Relaxed point defects in CaNbO4 (P-1)

Each is one defect in a periodic cell, named by the atoms that it adds and removes. Nearby atoms may have rearranged, and its site needn't be the most stable one. Unless it was free, the lattice is the bulk crystal's, which may come from another functional.

One interstitial O atom (Ca12Nb12O49, charge -1, atomic moments summing to 0.9 μB), loosely relaxed in r2SCAN:
73
Lattice="-3.4065 7.3209 5.962 -10.5776 -0.011 -0.0465 0.0448 -8.7931 5.9364" pbc="T T T"
Nb -6.6 -0.176 0.865
Nb -1.307 -0.155 0.913
O -7.483 1.046 2.248
O -5.979 -1.181 2.254
O -0.687 -1.16 2.303
O -2.236 1.019 2.31
O -7.785 -4.544 3.584
O -9.324 -2.383 3.563
O -4.022 -2.326 3.632
O -7.091 0.899 3.621
O -8.703 3.034 3.643
O -2.497 -4.517 3.658
O -1.864 0.848 3.682
O -3.338 3.091 3.666
Ca -6.266 -6.162 4.508
Ca -10.98 -0.875 4.525
Ca -5.641 -0.812 4.513
Ca -10.324 4.562 4.487
Ca -1.003 -6.175 4.561
Ca -5.01 4.564 4.57
Nb -8.628 -3.3 4.996
Nb -8.028 2.056 5.031
Nb -3.436 -3.318 5.067
Nb -2.722 2.082 5.063
O -9.471 0.707 5.437
O -10.083 -4.671 5.495
O -4.821 -4.651 5.543
O -7.178 -2.141 5.511
O -4.171 0.731 5.511
O -8.799 6.095 5.478
O -3.523 6.101 5.551
O -7.758 -7.566 5.66
O -1.954 -2.189 5.731
O -11.814 3.165 5.65
O -6.555 3.188 5.684
O -2.498 -7.514 5.773
O -7.395 -4.75 6.004
O -11.456 6.027 6.146
O -2.16 -4.7 6.171
O -9.888 -2.205 6.243
O -12.111 0.643 6.161
O -6.819 0.658 6.195
O -6.184 6.044 6.207
O -4.597 -2.241 6.348
O -10.402 -7.61 6.358
O -5.112 -7.611 6.379
O -9.18 3.096 6.391
O -3.908 3.143 6.38
Nb -11.265 -3.592 6.77
Nb -10.616 1.724 6.817
Nb -5.351 1.778 6.843
Nb -6.089 -3.549 6.965
Ca -8.895 -5.973 7.289
Ca -3.663 -6.031 7.346
Ca -8.285 -0.852 7.342
Ca -3.079 -0.726 7.344
Ca -12.976 4.657 7.285
Ca -7.691 4.651 7.338
O -7.789 -3.138 7.888
O -10.664 -4.595 8.188
O -12.134 -2.372 8.189
O -9.974 0.728 8.203
O -4.67 0.834 8.249
O -11.556 2.931 8.168
O -6.253 2.966 8.24
O -5.323 -4.601 8.261
O -6.086 -1.848 8.346
O -11.747 -2.526 9.56
O -13.307 -0.353 9.57
O -7.995 -0.397 9.598
O -5.969 -2.191 9.693
Nb -12.648 -1.333 10.962
Nb -7.34 -1.324 11.022

One interstitial O atom (Ca12Nb12O49, charge -3, atomic moments summing to 0.9 μB), loosely relaxed in r2SCAN:
73
Lattice="-3.4065 7.3209 5.962 -10.5776 -0.011 -0.0465 0.0448 -8.7931 5.9364" pbc="T T T"
Nb -6.613 -0.198 0.828
Nb -1.499 -0.149 1.058
O -2.89 0.599 1.977
O -5.945 -1.163 2.237
O -0.78 -1.324 2.305
O -7.483 0.997 2.259
O -3.965 -2.351 3.549
O -3.188 3.185 3.538
O -2.494 -4.545 3.553
O -9.184 -2.286 3.636
O -7.148 0.815 3.64
O -7.671 -4.457 3.65
O -8.719 2.965 3.659
O -11.754 1.147 3.829
Ca -4.953 4.615 4.348
Ca -0.964 -6.143 4.445
Ca -10.895 -0.852 4.5
Ca -5.608 -0.827 4.492
Ca -10.334 4.494 4.533
Ca -6.292 -6.149 4.612
Nb -2.501 2.002 4.798
Nb -3.351 -3.322 4.979
Nb -8.556 -3.288 5.072
Nb -8.002 2.043 5.074
O -4.085 0.791 5.256
O -2.417 -7.598 5.364
O -10.058 -4.645 5.45
O -8.868 6.054 5.507
O -3.537 6.061 5.544
O -4.779 -4.606 5.555
O -9.415 0.649 5.601
O -6.5 3.188 5.595
O -7.819 -7.573 5.723
O -7.114 -2.159 5.75
O -1.867 -2.22 5.672
O -11.794 3.157 5.738
O -6.16 5.991 5.979
O -2.117 -4.738 6.142
O -6.715 0.665 6.117
O -5.136 -7.63 6.175
O -7.415 -4.664 6.157
O -4.505 -2.196 6.198
O -11.497 6.007 6.19
O -9.812 -2.25 6.349
O -3.856 3.177 6.274
O -12.151 0.621 6.44
O -9.14 3.092 6.385
O -10.479 -7.682 6.505
Nb -5.182 1.846 6.68
Nb -11.239 -3.62 6.789
Nb -10.653 1.706 6.877
Nb -5.868 -3.524 7.061
Ca -7.646 4.692 7.24
Ca -8.88 -6.065 7.328
Ca -3.642 -6.148 7.271
Ca -8.287 -0.708 7.263
Ca -13.016 4.624 7.308
Ca -3.112 -0.827 7.468
O -5.481 -4.999 8.107
O -4.525 0.91 8.119
O -6.226 2.95 8.125
O -10.609 -4.612 8.188
O -7.597 -2.971 8.25
O -12.103 -2.414 8.222
O -11.454 3.026 8.238
O -9.929 0.813 8.313
O -5.09 -2.415 8.56
O -7.9 -0.437 9.446
O -7.026 -3.015 9.53
O -11.734 -2.548 9.609
O -13.328 -0.366 9.651
Nb -7.33 -1.367 10.904
Nb -12.751 -1.398 11.051

One interstitial O atom (Ca12Nb12O49, charge -5, atomic moments summing to 0.9 μB), loosely relaxed in r2SCAN:
73
Lattice="-3.4065 7.3209 5.962 -10.5776 -0.011 -0.0465 0.0448 -8.7931 5.9364" pbc="T T T"
Nb -6.627 -0.178 0.868
Nb -1.46 -0.114 1.01
O -2.789 0.733 1.931
O -0.748 -1.293 2.274
O -5.88 -1.085 2.278
O -7.484 1.033 2.292
O -2.591 -4.651 3.518
O -4.004 -2.417 3.452
O -7.584 -4.428 3.646
O -3.225 3.211 3.579
O -9.124 -2.285 3.657
O -7.176 0.808 3.671
O -8.738 2.922 3.667
O -11.793 1.128 3.923
Ca -5.029 4.701 4.286
Ca -10.825 -0.879 4.437
Ca -0.972 -6.136 4.461
Ca -5.634 -0.85 4.495
Ca -10.304 4.466 4.525
Ca -6.261 -6.139 4.645
Nb -2.546 2.027 4.836
Nb -3.342 -3.316 4.909
Nb -8.541 -3.341 5.112
Nb -8.025 2.024 5.099
O -2.371 -7.701 5.243
O -4.156 0.828 5.21
O -10.054 -4.642 5.372
O -1.764 -2.3 5.362
O -3.537 6.085 5.483
O -4.743 -4.594 5.597
O -9.456 0.636 5.622
O -6.505 3.169 5.583
O -8.922 6.035 5.575
O -7.805 -7.565 5.731
O -11.803 3.175 5.749
O -7.085 -2.175 5.801
O -4.461 -2.114 6.034
O -6.186 5.979 6.038
O -2.117 -4.756 6.127
O -7.424 -4.685 6.128
O -6.763 0.64 6.126
O -5.119 -7.627 6.199
O -9.795 -2.269 6.368
O -9.157 3.076 6.389
O -3.838 3.13 6.373
O -11.55 6.043 6.434
O -10.468 -7.669 6.518
O -12.255 0.656 6.529
Nb -5.218 1.825 6.68
Nb -11.271 -3.599 6.818
Nb -10.705 1.681 6.885
Nb -5.77 -3.418 7.119
Ca -7.685 4.686 7.206
Ca -8.865 -6.074 7.3
Ca -3.698 -6.077 7.288
Ca -8.318 -0.73 7.294
Ca -13.017 4.617 7.369
Ca -3.222 -0.893 7.536
O -12.248 -2.454 7.95
O -5.566 -5 8.115
O -4.624 0.847 8.118
O -6.31 2.88 8.092
O -10.557 -4.644 8.156
O -7.443 -2.803 8.219
O -11.387 3.068 8.239
O -9.973 0.805 8.323
O -4.78 -2.541 8.467
O -7.966 -0.414 9.481
O -7.132 -3.001 9.615
O -13.315 -0.303 9.667
O -11.483 -2.478 9.866
Nb -7.359 -1.408 10.896
Nb -12.685 -1.434 10.972

Ca in place of one Nb atom (Ca13Nb11O48, charge +1, atomic moments summing to 1.7 μB), loosely relaxed in r2SCAN:
72
Lattice="-3.4065 7.3209 5.962 -10.5776 -0.011 -0.0465 0.0448 -8.7931 5.9364" pbc="T T T"
Nb -6.543 -0.216 0.853
Nb -1.335 -0.159 0.913
O -6.018 -1.153 2.325
O -0.714 -1.182 2.298
O -2.19 1.059 2.294
O -7.22 1.299 2.387
O -9.16 3.736 3.089
O -6.225 1.46 3.295
O -7.982 -4.676 3.607
O -2.501 -4.565 3.678
O -9.25 -2.289 3.655
O -3.905 -2.292 3.675
O -1.805 0.919 3.663
O -3.314 3.132 3.683
Ca -6.198 -6.207 4.484
Ca -0.992 -6.19 4.473
Ca -11.031 -0.797 4.497
Ca -5.539 -0.796 4.559
Ca -5.028 4.537 4.588
Ca -7.993 2.173 4.691
Ca -10.483 4.605 4.751
Nb -3.315 -3.34 5.041
Nb -8.638 -3.185 5.117
Nb -2.739 2.091 5.101
O -9.519 0.645 5.408
O -4.741 -4.663 5.494
O -10.069 -4.63 5.54
O -4.142 0.732 5.496
O -8.862 6.11 5.524
O -3.553 6.116 5.536
O -7.099 -2.164 5.642
O -7.726 -7.583 5.674
O -2.472 -7.528 5.678
O -1.738 -2.307 5.74
O -11.869 3.173 5.792
O -6.457 3.281 5.8
O -7.382 -4.661 6.05
O -6.747 0.629 6.001
O -12.117 0.659 6.152
O -6.211 6.079 6.207
O -10.404 -7.607 6.34
O -2.087 -4.747 6.311
O -9.329 3.239 6.314
O -11.531 6.086 6.304
O -5.115 -7.609 6.357
O -4.443 -2.275 6.403
O -3.884 3.121 6.415
O -9.75 -2.27 6.47
Nb -10.482 1.718 6.658
Nb -11.255 -3.619 6.849
Nb -5.913 -3.592 6.834
Nb -5.436 1.815 6.764
Ca -8.865 -6.071 7.037
Ca -8.202 -0.586 7.289
Ca -7.675 4.573 7.311
Ca -13.073 4.651 7.343
Ca -3.652 -6.106 7.406
Ca -3.066 -0.608 7.368
O -5.377 -4.637 8.223
O -6.805 -2.38 8.205
O -4.745 0.804 8.209
O -9.81 0.927 8.182
O -10.381 -4.714 8.341
O -12.145 -2.499 8.263
O -11.826 2.739 8.318
O -6.335 2.898 8.287
O -11.756 -2.579 9.625
O -6.474 -2.557 9.586
O -7.963 -0.355 9.576
O -13.242 -0.333 9.576
Nb -12.665 -1.338 10.985
Nb -7.323 -1.323 10.977

Ca in place of one Nb atom (Ca13Nb11O48, charge -3), loosely relaxed in r2SCAN:
72
Lattice="-3.4065 7.3209 5.962 -10.5776 -0.011 -0.0465 0.0448 -8.7931 5.9364" pbc="T T T"
Nb -1.312 -0.187 0.91
Nb -6.597 -0.192 0.978
O -6.067 -1.356 2.281
O -0.675 -1.185 2.303
O -2.241 0.993 2.304
O -7.305 1.082 2.382
O -6.187 1.208 3.353
O -8.628 3.547 3.405
O -7.867 -4.573 3.637
O -3.912 -2.233 3.609
O -2.5 -4.523 3.692
O -9.304 -2.302 3.655
O -1.855 0.85 3.679
O -3.338 3.111 3.688
Ca -6.306 -6.174 4.51
Ca -1.009 -6.175 4.54
Ca -5.617 -0.761 4.516
Ca -10.217 4.524 4.482
Ca -11.007 -0.807 4.559
Ca -5.072 4.51 4.573
Ca -7.895 2.007 4.696
Nb -8.665 -3.317 5.039
Nb -3.371 -3.26 5.024
Nb -2.699 2.114 5.115
O -4.852 -4.58 5.418
O -10.123 -4.671 5.506
O -9.524 0.587 5.509
O -4.14 0.732 5.515
O -8.842 6.143 5.544
O -3.554 6.113 5.507
O -7.175 -2.193 5.638
O -7.763 -7.553 5.691
O -2.481 -7.542 5.715
O -1.888 -2.189 5.735
O -11.786 3.205 5.654
O -6.384 3.219 5.843
O -7.426 -4.694 6.166
O -2.234 -4.691 6.183
O -6.704 0.527 6.243
O -12.117 0.696 6.154
O -6.198 6.059 6.192
O -11.507 6.096 6.252
O -10.403 -7.632 6.398
O -5.119 -7.607 6.401
O -4.528 -2.203 6.364
O -3.798 3.123 6.443
O -9.25 3.195 6.372
O -9.787 -2.337 6.452
Nb -10.477 1.791 6.726
Nb -11.314 -3.643 6.845
Nb -5.967 -3.556 6.821
Nb -5.395 1.783 6.799
Ca -8.33 -0.657 7.291
Ca -12.929 4.618 7.337
Ca -7.686 4.569 7.265
Ca -3.661 -6.103 7.421
Ca -8.9 -6.013 7.398
Ca -3.038 -0.595 7.354
O -10.934 -4.731 8.226
O -5.243 -4.51 8.199
O -12.094 -2.308 8.209
O -6.812 -2.335 8.221
O -9.854 0.88 8.225
O -11.646 2.866 8.213
O -4.637 0.87 8.278
O -6.265 2.965 8.274
O -11.693 -2.474 9.581
O -6.425 -2.483 9.593
O -8.016 -0.352 9.607
O -13.288 -0.335 9.598
Nb -12.639 -1.323 10.993
Nb -7.372 -1.325 11.012

Ca in place of one Nb atom (Ca13Nb11O48, charge -2, atomic moments summing to 0.8 μB), loosely relaxed in r2SCAN:
72
Lattice="-3.4065 7.3209 5.962 -10.5776 -0.011 -0.0465 0.0448 -8.7931 5.9364" pbc="T T T"
Nb -1.309 -0.172 0.906
Nb -6.644 -0.02 1.119
O -0.669 -1.161 2.307
O -2.185 1.035 2.307
O -5.946 -1.088 2.427
O -6.955 1.575 2.448
O -8.159 0.686 2.489
O -8.606 3.786 3.336
O -7.776 -4.519 3.639
O -3.905 -2.332 3.643
O -2.481 -4.562 3.655
O -9.311 -2.326 3.689
O -1.793 0.894 3.68
O -3.325 3.105 3.678
Ca -6.241 -6.162 4.515
Ca -0.983 -6.213 4.506
Ca -10.983 -0.812 4.554
Ca -5.016 4.545 4.607
Ca -5.523 -0.901 4.657
Ca -7.952 1.959 4.655
Ca -10.312 4.665 4.667
Nb -8.617 -3.328 5.051
Nb -3.289 -3.327 5.053
Nb -2.688 2.114 5.106
O -10.045 -4.701 5.519
O -4.742 -4.644 5.524
O -9.522 0.596 5.529
O -4.126 0.733 5.472
O -3.532 6.107 5.545
O -2.498 -7.555 5.71
O -7.753 -7.506 5.65
O -7.136 -2.213 5.691
O -11.806 3.231 5.684
O -6.412 3.193 5.742
O -8.888 6.185 5.695
O -1.826 -2.229 5.753
O -6.701 0.548 6.056
O -7.362 -4.715 6.169
O -2.098 -4.738 6.2
O -12.105 0.716 6.175
O -6.194 6.043 6.224
O -10.428 -7.599 6.323
O -9.245 3.21 6.269
O -11.48 6.128 6.286
O -5.105 -7.559 6.438
O -4.475 -2.248 6.387
O -3.828 3.111 6.439
O -9.747 -2.342 6.485
Nb -10.471 1.806 6.742
Nb -5.398 1.78 6.762
Nb -11.208 -3.666 6.882
Nb -5.93 -3.592 6.871
Ca -8.852 -6.099 7.271
Ca -8.272 -0.64 7.294
Ca -7.698 4.578 7.274
Ca -3.597 -6.072 7.379
Ca -3.011 -0.626 7.361
Ca -12.945 4.655 7.357
O -12.133 -2.419 8.23
O -4.71 0.796 8.219
O -9.77 0.95 8.224
O -11.571 2.929 8.222
O -10.655 -4.711 8.282
O -5.279 -4.576 8.263
O -6.777 -2.354 8.252
O -6.297 2.915 8.251
O -11.739 -2.538 9.604
O -6.46 -2.535 9.64
O -13.26 -0.359 9.578
O -8.067 -0.436 9.629
Nb -12.615 -1.324 11.005
Nb -7.406 -1.358 11.058

Ca in place of one Nb atom (Ca13Nb11O48, charge +2, atomic moments summing to 2.5 μB), loosely relaxed in r2SCAN:
72
Lattice="-3.4065 7.3209 5.962 -10.5776 -0.011 -0.0465 0.0448 -8.7931 5.9364" pbc="T T T"
Nb -6.545 -0.185 0.844
Nb -1.338 -0.174 0.912
O -0.728 -1.205 2.293
O -6.016 -1.136 2.314
O -2.176 1.066 2.286
O -7.202 1.331 2.399
O -9.163 3.752 3.075
O -6.217 1.497 3.296
O -7.975 -4.675 3.595
O -9.238 -2.288 3.643
O -2.688 -4.709 3.656
O -3.877 -2.305 3.685
O -1.789 0.927 3.654
O -3.295 3.154 3.681
Ca -6.199 -6.209 4.47
Ca -0.955 -6.221 4.497
Ca -10.995 -0.774 4.485
Ca -5.565 -0.788 4.52
Ca -5.022 4.537 4.611
Ca -7.97 2.206 4.72
Ca -10.471 4.622 4.737
Nb -8.637 -3.199 5.096
Nb -3.353 -3.249 5.149
Nb -2.7 2.111 5.082
O -9.492 0.671 5.402
O -10.07 -4.645 5.529
O -4.736 -4.641 5.519
O -4.132 0.725 5.471
O -8.862 6.129 5.527
O -3.551 6.105 5.537
O -7.094 -2.185 5.632
O -7.732 -7.582 5.674
O -2.467 -7.523 5.671
O -1.716 -2.288 5.72
O -11.853 3.192 5.773
O -6.423 3.27 5.935
O -6.731 0.604 5.994
O -7.39 -4.681 6.061
O -12.098 0.67 6.138
O -6.219 6.082 6.197
O -10.411 -7.619 6.328
O -5.12 -7.579 6.338
O -2.104 -4.709 6.262
O -9.314 3.262 6.306
O -11.522 6.089 6.293
O -4.449 -2.249 6.437
O -3.866 3.096 6.415
O -9.749 -2.28 6.454
Nb -10.466 1.739 6.647
Nb -5.379 1.742 6.716
Nb -11.23 -3.627 6.843
Nb -5.953 -3.626 6.859
Ca -8.874 -6.093 7.042
Ca -8.214 -0.595 7.282
Ca -13.057 4.648 7.334
Ca -7.733 4.631 7.313
Ca -3.645 -6.103 7.405
Ca -3.001 -0.585 7.391
O -5.404 -4.657 8.247
O -6.81 -2.388 8.213
O -9.795 0.939 8.164
O -4.698 0.853 8.213
O -10.386 -4.717 8.335
O -12.139 -2.5 8.25
O -11.828 2.726 8.315
O -6.605 2.691 8.396
O -11.757 -2.582 9.614
O -6.481 -2.563 9.592
O -13.238 -0.333 9.58
O -7.933 -0.329 9.558
Nb -12.664 -1.355 10.982
Nb -7.326 -1.298 10.973

Ca in place of one O atom (Ca13Nb12O47, charge +2), loosely relaxed in r2SCAN:
72
Lattice="-3.4065 7.3209 5.962 -10.5776 -0.011 -0.0465 0.0448 -8.7931 5.9364" pbc="T T T"
Nb -1.321 -0.206 0.867
Nb -6.772 0.019 1.315
O -5.832 -1.246 2.246
O -0.703 -1.206 2.271
O -2.151 1.032 2.287
O -7.492 0.971 2.8
O -8.432 3.352 3.509
O -2.477 -4.642 3.559
O -3.753 -2.327 3.569
O -1.73 0.923 3.647
O -7.657 -4.554 3.683
O -3.278 3.075 3.694
O -9.308 -2.344 3.753
Ca -10.942 -0.793 4.448
Ca -6.254 -6.287 4.492
Ca -1.006 -6.26 4.499
Ca -5.459 -0.948 4.491
Ca -4.965 4.555 4.534
Nb -7.968 2.061 4.755
Ca -10.579 4.587 4.834
Nb -3.197 -3.344 4.972
Nb -8.555 -3.351 5.074
Nb -2.684 2.033 5.07
O -9.374 0.737 5.307
O -8.792 5.919 5.346
O -4.72 -4.693 5.417
O -10.03 -4.686 5.52
O -4.054 0.651 5.471
O -3.496 6.099 5.516
O -7.021 -2.249 5.618
O -6.542 3.112 5.557
O -2.543 -7.599 5.708
O -1.694 -2.27 5.69
O -7.784 -7.513 5.757
O -6.714 0.633 5.767
O -11.893 3.163 5.85
O -11.973 0.618 6.149
O -9.144 3.076 6.128
O -2.064 -4.761 6.202
O -6.19 5.988 6.156
O -10.449 -7.618 6.313
O -4.363 -2.284 6.27
O -7.403 -4.696 6.362
O -3.929 3.058 6.407
O -11.505 6.147 6.449
O -5.182 -7.711 6.498
O -9.519 -2.43 6.695
Nb -5.335 1.698 6.738
Nb -11.194 -3.661 6.846
Nb -5.792 -3.651 6.751
Nb -10.534 1.774 6.783
Ca -8.097 -0.563 7.177
Ca -8.958 -6.172 7.305
Ca -7.68 4.577 7.254
Ca -3.567 -6.124 7.357
Ca -2.954 -0.73 7.351
Ca -13.031 4.609 7.434
O -4.813 0.626 8.128
O -9.714 0.884 8.141
O -5.188 -4.578 8.201
O -12.053 -2.402 8.242
O -6.589 -2.264 8.155
O -6.323 2.796 8.164
O -10.518 -4.536 8.342
O -11.415 2.934 8.259
Ca -8.541 -3.235 8.839
O -11.611 -2.454 9.605
O -6.377 -2.535 9.572
O -8.225 -0.712 9.566
O -13.24 -0.32 9.575
Nb -12.618 -1.307 10.989
Nb -7.459 -1.434 11.089

Ca in place of one O atom (Ca13Nb12O47, charge +4), loosely relaxed in r2SCAN:
72
Lattice="-3.4065 7.3209 5.962 -10.5776 -0.011 -0.0465 0.0448 -8.7931 5.9364" pbc="T T T"
Nb -1.298 -0.201 0.733
Nb -6.574 -0.306 0.892
O -0.656 -1.05 2.217
O -1.957 1.247 2.182
O -5.964 -1.327 2.269
O -7.908 0.61 2.351
Ca -10.281 1.898 2.439
O -9.27 -2.02 3.548
O -7.097 0.871 3.547
O -2.461 -4.546 3.617
O -7.501 -4.358 3.634
O -1.595 1.111 3.586
O -8.613 3.028 3.562
O -3.389 3.144 3.61
O -3.865 -2.227 3.689
Ca -6.178 -6.17 4.335
Ca -0.939 -6.188 4.49
Ca -11.05 -0.767 4.482
Ca -5.623 -0.784 4.452
Ca -10.328 4.648 4.492
Ca -5.029 4.592 4.511
Nb -8.753 -3.21 4.772
Nb -3.226 -3.315 4.996
Nb -2.741 2.178 5.02
Nb -7.989 2.068 5.067
O -10.081 -4.521 5.201
O -9.485 0.784 5.388
O -4.143 0.784 5.393
O -3.514 6.208 5.394
O -4.866 -4.478 5.501
O -8.835 6.1 5.499
O -2.502 -7.544 5.679
O -7.034 -2.632 5.658
O -1.779 -2.2 5.685
O -6.511 3.161 5.66
O -11.835 3.27 5.665
O -7.643 -7.413 5.754
O -6.804 0.628 6.126
O -12.078 0.758 6.06
O -6.202 6.025 6.129
O -11.482 6.097 6.104
O -10.41 -7.558 6.232
O -2.057 -4.696 6.151
O -9.652 -2.285 6.332
O -9.154 3.149 6.319
O -3.889 3.154 6.38
O -5.154 -7.619 6.541
O -4.251 -2.112 6.572
Nb -11.163 -3.587 6.784
Nb -5.292 1.736 6.808
Nb -10.642 1.858 6.781
Nb -5.668 -3.244 6.903
Ca -3.532 -6.044 7.301
Ca -12.979 4.73 7.25
Ca -8.365 -0.66 7.355
Ca -2.787 -0.572 7.407
Ca -7.627 4.639 7.36
Ca -7.11 -6.157 7.777
O -5.468 -4.664 8.124
O -10.006 0.797 8.127
O -10.643 -4.659 8.178
O -11.966 -2.312 8.158
O -6.924 -2.34 8.212
O -4.641 0.741 8.18
O -6.236 2.922 8.208
O -11.511 3.012 8.272
O -11.63 -2.419 9.544
O -6.46 -2.487 9.566
O -8.013 -0.328 9.615
O -13.043 -0.121 9.555
Nb -12.522 -1.162 10.945
Nb -7.376 -1.323 11.001

Ca in place of one O atom (Ca13Nb12O47, charge -2), loosely relaxed in r2SCAN:
72
Lattice="-3.4065 7.3209 5.962 -10.5776 -0.011 -0.0465 0.0448 -8.7931 5.9364" pbc="T T T"
Nb -1.344 -0.273 0.714
Nb -6.744 -0.021 0.949
O -8.172 0.779 1.869
O -1.961 1.159 2.135
O -0.762 -1.167 2.23
O -5.879 -1.094 2.194
Ca -10.208 1.905 2.445
O -1.568 0.953 3.524
O -3.452 2.854 3.565
O -2.438 -4.441 3.737
O -9.118 -2.068 3.678
O -4.008 -2.286 3.756
O -8.659 3.092 3.759
O -7.105 -4.035 3.993
O -6.585 1.343 3.983
Ca -6.204 -6.009 4.534
Ca -5.641 -0.703 4.529
Ca -10.224 4.723 4.473
Ca -0.887 -6.136 4.578
Ca -10.872 -0.841 4.569
Ca -4.89 4.414 4.649
Nb -8.41 -3.232 4.952
Nb -2.618 2.091 5.017
O -7.629 -7.615 5.179
O -10.008 -4.455 5.236
Nb -3.329 -3.269 5.151
Nb -7.884 2.025 5.153
O -11.632 3.133 5.196
O -8.79 6.428 5.251
O -9.313 0.733 5.409
O -2.526 -7.657 5.544
O -3.517 6.034 5.514
O -4.093 0.739 5.584
O -1.807 -2.175 5.708
O -4.81 -4.471 5.762
O -7.088 -1.971 5.896
O -6.485 3.28 5.896
O -11.992 0.683 6.019
O -11.418 6.001 6.04
O -6.201 5.967 5.961
O -10.455 -7.657 6.207
O -2.063 -4.713 6.157
O -3.748 3.201 6.291
O -9.755 -2.191 6.489
O -4.435 -2.091 6.523
O -9.157 3.179 6.545
O -6.777 0.763 6.565
O -7.438 -4.391 6.662
Nb -11.094 -3.587 6.743
O -5.52 -7.254 6.765
Nb -5.23 1.859 6.897
Nb -10.691 1.962 6.94
Nb -5.939 -3.263 7.097
Ca -3.606 -6.067 7.243
Ca -2.879 -0.586 7.306
Ca -8.378 -0.595 7.399
Ca -7.655 4.697 7.432
Ca -12.925 4.794 7.374
O -11.991 2.823 7.862
Ca -6.973 -6.045 8.144
O -10.577 -4.667 8.146
O -12.196 -2.485 8.112
O -10.029 0.798 8.221
O -4.487 0.993 8.311
O -6.061 3.142 8.307
O -5.308 -4.493 8.393
O -6.651 -2.248 8.816
O -11.868 -2.68 9.497
O -13.367 -0.459 9.495
O -7.945 -0.009 9.688
Nb -7.212 -1.479 10.489
Nb -12.569 -1.331 10.88

Ca in place of one O atom (Ca13Nb12O47, charge +3, atomic moments summing to 0.9 μB), loosely relaxed in r2SCAN:
72
Lattice="-3.4065 7.3209 5.962 -10.5776 -0.011 -0.0465 0.0448 -8.7931 5.9364" pbc="T T T"
Nb -1.289 -0.229 0.736
Nb -6.579 -0.251 0.892
O -0.635 -1.065 2.223
O -2.02 1.18 2.18
O -5.937 -1.249 2.271
O -7.889 0.663 2.38
Ca -10.383 1.911 2.497
O -9.167 -2.012 3.488
O -7.014 1.037 3.514
O -2.409 -4.494 3.609
O -1.662 1.024 3.585
O -8.729 3.038 3.638
O -3.421 3.105 3.567
O -3.883 -2.208 3.709
O -7.212 -4.379 4.054
Ca -6.103 -6.282 4.371
Ca -0.938 -6.178 4.481
Ca -10.965 -0.779 4.504
Ca -5.653 -0.729 4.45
Ca -5.055 4.538 4.49
Ca -10.328 4.679 4.476
Nb -8.67 -3.284 4.661
Nb -3.199 -3.295 4.996
Nb -2.73 2.181 4.996
O -10.084 -4.512 5.143
Nb -8.08 2.053 5.124
O -9.472 0.757 5.383
O -4.141 0.774 5.421
O -3.511 6.188 5.38
O -4.793 -4.488 5.494
O -11.829 3.287 5.522
O -8.839 6.1 5.513
O -2.477 -7.571 5.667
O -7.024 -2.46 5.67
O -1.75 -2.175 5.685
O -6.561 3.165 5.695
O -7.662 -7.421 5.753
O -2.031 -4.688 6.143
O -6.814 0.64 6.135
O -12.069 0.797 6.093
O -6.193 5.995 6.136
O -11.471 6.103 6.12
O -10.397 -7.579 6.275
O -9.597 -2.328 6.259
O -3.904 3.174 6.319
O -5.142 -7.607 6.44
O -9.202 3.121 6.454
O -4.229 -2.148 6.608
Nb -11.11 -3.567 6.735
Nb -5.691 -3.254 6.827
Nb -5.305 1.757 6.79
Nb -10.753 1.938 6.987
Ca -12.979 4.706 7.227
Ca -3.564 -6.035 7.261
Ca -8.347 -0.701 7.302
Ca -2.805 -0.551 7.391
Ca -7.65 4.644 7.384
Ca -7.31 -6.047 7.782
O -5.549 -4.7 8.054
O -10.597 -4.639 8.139
O -11.896 -2.26 8.128
O -9.982 0.736 8.135
O -6.881 -2.373 8.213
O -4.656 0.773 8.178
O -11.862 2.881 8.24
O -6.194 2.978 8.203
O -11.589 -2.378 9.523
O -6.478 -2.574 9.572
O -7.929 -0.386 9.568
O -13.098 -0.16 9.56
Nb -12.534 -1.182 10.944
Nb -7.346 -1.367 10.987

Nb in place of one Ca atom (Ca11Nb13O48, charge +1), loosely relaxed in r2SCAN:
72
Lattice="-3.4065 7.3209 5.962 -10.5776 -0.011 -0.0465 0.0448 -8.7931 5.9364" pbc="T T T"
Nb -1.358 -0.116 0.943
Nb -6.741 -0.052 1.395
O -8.472 0.972 1.888
O -0.668 -1.098 2.312
O -6.195 -1.433 2.427
O -2.226 1.06 2.358
O -8.476 3.078 3.25
O -6.606 0.961 3.463
O -2.587 -4.558 3.645
O -7.682 -4.468 3.601
O -9.309 -2.333 3.645
O -3.977 -2.294 3.683
O -1.799 0.928 3.713
O -3.274 3.154 3.726
Ca -6.255 -6.183 4.423
Ca -1.11 -6.239 4.539
Ca -10.926 -0.779 4.516
Ca -10.19 4.607 4.533
Ca -5.612 -0.825 4.614
Nb -7.755 1.921 4.632
Ca -4.975 4.602 4.64
Nb -8.636 -3.336 4.987
Nb -3.394 -3.322 5.064
Nb -2.656 2.151 5.123
O -9.295 0.773 5.238
O -8.081 -7.062 5.488
O -10.05 -4.738 5.477
O -4.904 -4.639 5.544
O -6.485 3.091 5.53
O -4.062 0.736 5.565
O -3.53 6.243 5.592
O -7.157 -2.306 5.708
O -1.866 -2.238 5.715
O -11.764 3.3 5.695
O -2.644 -7.557 5.797
O -8.896 6.107 5.813
O -9.08 3.177 6.045
O -11.928 0.736 6.133
O -2.156 -4.722 6.182
O -6.757 0.618 6.176
O -11.433 6.295 6.214
O -10.505 -7.379 6.323
O -6.188 6.019 6.286
O -9.819 -2.305 6.355
O -3.869 3.169 6.443
O -4.51 -2.279 6.467
O -5.298 -7.63 6.637
O -7.633 -4.76 6.567
Nb -10.414 1.905 6.668
Nb -11.249 -3.641 6.78
Nb -5.322 1.765 6.835
Nb -5.958 -3.604 6.959
Nb -8.993 -6.124 7.228
Ca -2.959 -0.669 7.28
Ca -7.776 4.612 7.345
Ca -12.918 4.763 7.299
Ca -3.667 -6.097 7.442
Ca -8.252 -0.715 7.362
O -10.486 -4.904 8.038
O -9.663 1.001 8.083
O -4.706 0.782 8.245
O -6.315 2.929 8.222
O -11.364 3.043 8.164
O -5.27 -4.565 8.327
O -12.009 -2.539 8.272
O -6.814 -2.367 8.335
O -13.406 -0.525 9.486
O -11.582 -2.485 9.636
O -6.519 -2.549 9.725
O -8.24 -0.55 9.72
Nb -12.629 -1.247 10.966
Nb -7.509 -1.433 11.153
